Relaxed surfaces of Pd5Bi2Te2 (P-6m2)

Miller indices refer to the conventional cell with roughly a = 8.6 Å, c = 5.8 Å. A slab's termination, or an adsorbate's site, needn't be the most stable one. Unless it was free, the lattice is the bulk crystal's, which may come from another functional.

A (20-21) slab (12 Bi, 30 Pd and 12 Te atoms), relaxed in RPBE with the first 22 atoms held:
54
Lattice="8.9194 0 0 4.4597 14.0149 0 0 0 24.1279" pbc="T T F"
Pd 8.919 13.396 10.449
Pd 2.231 6.397 10.453
Pd 6.688 6.397 10.453
Pd 4.46 13.403 10.455
Pd 8.919 4.48 10.731
Te 8.919 10.838 11.714
Te 4.46 10.778 11.805
Te 2.324 3.74 11.85
Te 6.595 3.74 11.85
Pd 4.46 1.862 12.087
Pd 8.919 1.853 12.083
Pd 6.688 8.862 12.081
Pd 11.151 8.862 12.081
Bi 8.919 6.919 12.342
Bi 6.804 13.963 12.287
Bi 11.034 13.963 12.287
Bi 4.46 6.846 12.452
Pd 4.46 13.217 13.416
Pd 4.46 4.26 13.671
Pd 8.919 4.267 13.677
Pd 6.688 11.275 13.675
Pd 11.151 11.275 13.675
Pd 4.15 7.979 7.667
Pd 12.934 13.617 7.714
Te 6.23 12.133 8.058
Te 8.678 5.809 8.468
Te 10.638 12.507 8.45
Te 4.256 5.495 8.624
Bi 6.739 8.644 8.793
Pd 2.196 0.548 8.911
Pd 3.876 10.958 8.9
Pd 6.577 3.922 9.034
Bi 8.742 1.964 9.138
Pd 2.238 3.601 9.105
Bi 10.796 8.95 9.139
Pd 8.414 10.85 9.062
Bi 4.541 1.967 9.166
Pd 4.477 8.558 10.31
Pd 4.505 9.331 14.127
Pd 8.861 9.359 14.074
Pd 2.003 2.32 14.194
Te 4.538 1.437 15.005
Pd 11.196 13.793 15.137
Pd 4.58 6.714 15.247
Pd 8.928 6.67 15.191
Pd 6.856 13.695 15.194
Te 11.122 8.459 15.341
Bi 6.701 4.869 15.429
Bi 2.29 4.979 15.532
Te 6.719 8.417 15.537
Bi 9.022 11.96 15.452
Bi 4.615 11.771 15.729
Te 9.039 1.08 15.884
Pd 8.975 3.648 16.393

A (20-21) slab (12 Bi, 30 Pd and 12 Te atoms), relaxed in RPBE with the first 29 atoms held:
54
Lattice="8.9194 0 0 4.4597 14.0149 0 0 0 24.1279" pbc="T T F"
Pd 8.975 3.648 6.485
Te 9.039 1.08 6.993
Bi 4.615 11.771 7.149
Bi 2.29 4.979 7.346
Te 6.719 8.417 7.341
Bi 6.701 4.869 7.449
Bi 9.022 11.96 7.426
Te 11.122 8.459 7.537
Pd 4.58 6.714 7.631
Pd 8.928 6.67 7.687
Pd 6.856 13.695 7.684
Pd 11.196 13.793 7.741
Te 4.538 1.437 7.873
Pd 2.003 2.32 8.684
Pd 4.505 9.331 8.751
Pd 8.861 9.359 8.804
Pd 4.46 4.26 9.207
Pd 8.919 4.267 9.201
Pd 6.688 11.275 9.203
Pd 11.151 11.275 9.203
Pd 4.46 13.217 9.462
Bi 4.46 6.846 10.426
Bi 8.919 6.919 10.536
Bi 6.804 13.963 10.591
Bi 11.034 13.963 10.591
Pd 4.46 1.862 10.791
Pd 8.919 1.853 10.795
Pd 6.688 8.862 10.797
Pd 11.151 8.862 10.797
Te 6.684 3.702 10.793
Te 2.356 3.767 10.938
Te 4.448 10.859 11.024
Te 8.877 10.934 10.99
Pd 8.972 4.544 12.155
Pd 6.608 6.353 12.254
Pd 4.592 13.321 12.307
Pd 2.332 6.345 12.371
Pd 4.45 8.642 12.519
Pd 9.026 13.439 12.518
Bi 4.591 1.99 13.703
Bi 8.747 2.004 13.676
Pd 2.275 3.592 13.695
Bi 10.76 8.894 13.704
Pd 8.434 10.808 13.65
Pd 6.596 3.933 13.759
Pd 2.21 0.612 13.89
Bi 6.755 8.6 13.974
Pd 3.764 10.957 13.967
Te 4.287 5.461 14.213
Te 8.544 5.831 14.408
Te 6.198 12.144 14.564
Te 10.561 12.466 14.562
Pd 12.893 13.636 15.009
Pd 4.148 7.944 15.126

A (20-21) slab with H added as an adsorbate (12 Bi, 1 H, 30 Pd and 12 Te atoms), relaxed in RPBE with the first 29 atoms held:
55
Lattice="8.9194 0 0 4.4597 14.0149 0 0 0 24.1279" pbc="T T F"
Pd 8.975 3.648 6.485
Te 9.039 1.08 6.993
Bi 4.615 11.771 7.149
Bi 2.29 4.979 7.346
Te 6.719 8.417 7.341
Bi 6.701 4.869 7.449
Bi 9.022 11.96 7.426
Te 11.122 8.459 7.537
Pd 4.58 6.714 7.631
Pd 8.928 6.67 7.687
Pd 6.856 13.695 7.684
Pd 11.196 13.793 7.741
Te 4.538 1.437 7.873
Pd 2.003 2.32 8.684
Pd 4.505 9.331 8.751
Pd 8.861 9.359 8.804
Pd 4.46 4.26 9.207
Pd 8.919 4.267 9.201
Pd 6.688 11.275 9.203
Pd 11.151 11.275 9.203
Pd 4.46 13.217 9.462
Bi 4.46 6.846 10.426
Bi 8.919 6.919 10.536
Bi 6.804 13.963 10.591
Bi 11.034 13.963 10.591
Pd 4.46 1.862 10.791
Pd 8.919 1.853 10.795
Pd 6.688 8.862 10.797
Pd 11.151 8.862 10.797
Te 6.673 3.667 10.836
Te 2.283 3.729 10.979
Te 4.548 10.777 11.041
Te 8.789 10.806 11.095
Pd 8.855 4.374 12.235
Pd 6.741 6.274 12.155
Pd 2.134 6.299 12.27
Pd 11.125 11.373 12.318
Pd 4.486 13.301 12.342
Pd 8.939 13.355 12.336
Pd 4.549 4.442 12.628
Pd 6.845 11.483 13.024
H 5.565 5.768 13.379
Pd 4.469 7.292 13.608
Bi 11.005 8.799 13.644
Bi 8.641 1.738 13.701
Bi 6.839 8.711 13.673
Bi 4.567 1.746 13.833
Pd 4.449 10.186 13.762
Pd 2.108 3.22 13.865
Pd 2.172 0.294 14.095
Pd 11.106 13.316 14.27
Te 9.423 5.491 14.535
Te 8.601 12.551 14.894
Te 3.405 5.278 15.013
Te 4.639 12.56 14.967

A (20-21) slab with CO added as an adsorbate (12 Bi, 1 C, 1 O, 30 Pd and 12 Te atoms), relaxed in RPBE with the first 29 atoms held:
56
Lattice="8.9194 0 0 4.4597 14.0149 0 0 0 24.1279" pbc="T T F"
Pd 8.975 3.648 6.485
Te 9.039 1.08 6.993
Bi 4.615 11.771 7.149
Bi 2.29 4.979 7.346
Te 6.719 8.417 7.341
Bi 6.701 4.869 7.449
Bi 9.022 11.96 7.426
Te 11.122 8.459 7.537
Pd 4.58 6.714 7.631
Pd 8.928 6.67 7.687
Pd 6.856 13.695 7.684
Pd 11.196 13.793 7.741
Te 4.538 1.437 7.873
Pd 2.003 2.32 8.684
Pd 4.505 9.331 8.751
Pd 8.861 9.359 8.804
Pd 4.46 4.26 9.207
Pd 8.919 4.267 9.201
Pd 6.688 11.275 9.203
Pd 11.151 11.275 9.203
Pd 4.46 13.217 9.462
Bi 4.46 6.846 10.426
Bi 8.919 6.919 10.536
Bi 6.804 13.963 10.591
Bi 11.034 13.963 10.591
Pd 4.46 1.862 10.791
Pd 8.919 1.853 10.795
Pd 6.688 8.862 10.797
Pd 11.151 8.862 10.797
Te 6.717 3.548 10.662
Te 2.221 3.835 10.894
Te 4.458 10.86 11.036
Te 8.917 10.923 10.97
Pd 8.706 4.439 12.215
Pd 4.765 4.479 12.287
Pd 2.208 6.393 12.522
Pd 6.761 6.499 12.478
Pd 4.501 8.572 12.509
Pd 9.029 13.445 12.483
Pd 13.037 13.419 12.507
Pd 2.145 0.583 13.491
Pd 2.197 3.565 13.632
Bi 4.513 1.989 13.737
Bi 8.731 2.001 13.741
Pd 8.776 10.861 13.674
Bi 10.977 9.002 13.789
Bi 6.84 8.881 13.94
Pd 4.412 11.005 14.035
Te 8.956 6.115 14.226
Te 11.024 12.497 14.204
Te 3.947 5.593 14.57
Te 6.678 12.262 14.692
Pd 4.381 8.126 15.193
Pd 4.358 13.632 15.406
C 8.712 0.323 17.19
O 8.654 0.733 18.268

A (20-21) slab with CO added as an adsorbate (12 Bi, 1 C, 1 O, 30 Pd and 12 Te atoms), relaxed in RPBE with the first 29 atoms held:
56
Lattice="8.9194 0 0 4.4597 14.0149 0 0 0 24.1279" pbc="T T F"
Pd 8.975 3.648 6.485
Te 9.039 1.08 6.993
Bi 4.615 11.771 7.149
Bi 2.29 4.979 7.346
Te 6.719 8.417 7.341
Bi 6.701 4.869 7.449
Bi 9.022 11.96 7.426
Te 11.122 8.459 7.537
Pd 4.58 6.714 7.631
Pd 8.928 6.67 7.687
Pd 6.856 13.695 7.684
Pd 11.196 13.793 7.741
Te 4.538 1.437 7.873
Pd 2.003 2.32 8.684
Pd 4.505 9.331 8.751
Pd 8.861 9.359 8.804
Pd 4.46 4.26 9.207
Pd 8.919 4.267 9.201
Pd 6.688 11.275 9.203
Pd 11.151 11.275 9.203
Pd 4.46 13.217 9.462
Bi 4.46 6.846 10.426
Bi 8.919 6.919 10.536
Bi 6.804 13.963 10.591
Bi 11.034 13.963 10.591
Pd 4.46 1.862 10.791
Pd 8.919 1.853 10.795
Pd 6.688 8.862 10.797
Pd 11.151 8.862 10.797
Te 6.739 3.546 10.625
Te 2.231 3.835 10.895
Te 8.923 10.941 10.968
Te 4.49 10.756 11.095
Pd 4.735 4.402 12.198
Pd 8.721 4.491 12.187
Pd 13.146 13.422 12.357
Pd 9.038 13.497 12.511
Pd 2.196 6.399 12.566
Pd 6.716 6.476 12.65
Pd 4.478 8.36 12.731
Pd 2.196 0.651 13.583
Pd 2.21 3.593 13.595
Bi 8.75 2.012 13.721
Pd 8.846 10.931 13.685
Bi 4.547 2.033 13.76
Bi 10.915 9.012 13.799
Bi 6.879 8.987 13.947
Pd 4.591 11.053 13.906
Te 11.136 12.55 14.166
Te 4.345 5.996 14.277
Te 8.978 6.104 14.267
Te 6.767 12.356 14.778
Pd 4.435 13.649 15.214
Pd 4.38 8.635 15.498
C 4.279 8.598 17.41
O 4.202 8.598 18.563
